Relaxed surfaces of LaPd5 (P6/mmm)

Miller indices refer to the conventional cell with roughly a = 5.3 Å, c = 4.4 Å. A slab's termination, or an adsorbate's site, needn't be the most stable one. Unless it was free, the lattice is the bulk crystal's, which may come from another functional.

A (0001) slab (2 La and 10 Pd atoms), relaxed in RPBE with the first 6 atoms held:
12
Lattice="5.4342 0 0 -2.7171 4.7062 0 0 0 22.4677" pbc="T T F"
Pd 2.717 0 6.6
Pd -1.359 2.353 6.6
Pd 1.359 2.353 6.6
La 0 0 8.846
Pd 2.717 1.569 8.846
Pd 0 3.137 8.846
Pd 2.717 0 11.127
Pd -1.359 2.353 11.127
Pd 1.359 2.353 11.127
La 0 0 12.97
Pd 2.717 1.569 13.458
Pd 0 3.137 13.458

A (0001) slab with H added as an adsorbate (1 H, 6 La and 30 Pd atoms), relaxed in RPBE with the first 18 atoms held:
37
Lattice="0 9.4123 0 -8.1513 4.7062 0 0 0 22.4677" pbc="T T F"
Pd -4.076 2.353 6.6
Pd -1.359 2.353 6.6
Pd -5.434 4.706 6.6
Pd 0 4.706 6.6
Pd -6.793 7.059 6.6
Pd -4.076 7.059 6.6
Pd -1.359 7.059 6.6
Pd -2.717 9.412 6.6
Pd -6.793 11.765 6.6
La 0 0 8.846
Pd -2.717 1.569 8.846
Pd -5.434 3.137 8.846
Pd 0 3.137 8.846
La -2.717 4.706 8.846
Pd -5.434 6.275 8.846
Pd 0 6.275 8.846
Pd -2.717 7.844 8.846
La -5.434 9.412 8.846
Pd -1.235 2.144 11.146
Pd -3.949 2.572 11.112
Pd -5.677 4.709 11.146
Pd -0.267 4.703 11.138
Pd -3.945 6.827 11.138
Pd -6.667 7.277 11.074
Pd -1.242 7.262 11.102
Pd -2.961 9.409 11.114
Pd -6.674 11.553 11.114
La -8.137 4.731 12.973
La -2.717 4.707 12.97
La -5.412 9.45 12.994
Pd -0.017 6.307 13.425
Pd -5.494 6.399 13.438
Pd -2.681 7.845 13.425
Pd -8.014 7.854 13.438
Pd -2.745 10.97 13.432
Pd -5.429 12.52 13.432
H -6.891 6.889 14.445

A (0001) slab with H added as an adsorbate (1 H, 6 La and 30 Pd atoms), relaxed in RPBE with the first 18 atoms held:
37
Lattice="0 9.4123 0 -8.1513 4.7062 0 0 0 22.4677" pbc="T T F"
Pd -4.076 2.353 6.6
Pd -1.359 2.353 6.6
Pd -5.434 4.706 6.6
Pd 0 4.706 6.6
Pd -6.793 7.059 6.6
Pd -4.076 7.059 6.6
Pd -1.359 7.059 6.6
Pd -2.717 9.412 6.6
Pd -6.793 11.765 6.6
La 0 0 8.846
Pd -2.717 1.569 8.846
Pd -5.434 3.137 8.846
Pd 0 3.137 8.846
La -2.717 4.706 8.846
Pd -5.434 6.275 8.846
Pd 0 6.275 8.846
Pd -2.717 7.844 8.846
La -5.434 9.412 8.846
Pd -4.077 2.354 11.127
Pd -1.356 2.354 11.136
Pd -5.434 4.705 11.127
Pd 0 4.703 11.136
Pd -6.795 7.061 11.136
Pd -4.074 7.06 11.127
Pd -1.36 7.06 11.127
Pd -2.717 9.411 11.127
Pd -6.792 11.766 11.127
La 0 0.049 13.001
La -2.675 4.682 13.001
La -5.477 9.388 13.001
Pd -5.383 6.245 13.449
Pd 0 6.334 13.449
Pd -2.768 10.951 13.449
Pd -5.434 3.137 13.454
Pd 0 3.137 13.509
Pd -2.717 7.844 13.454
H 0 3.137 15.114
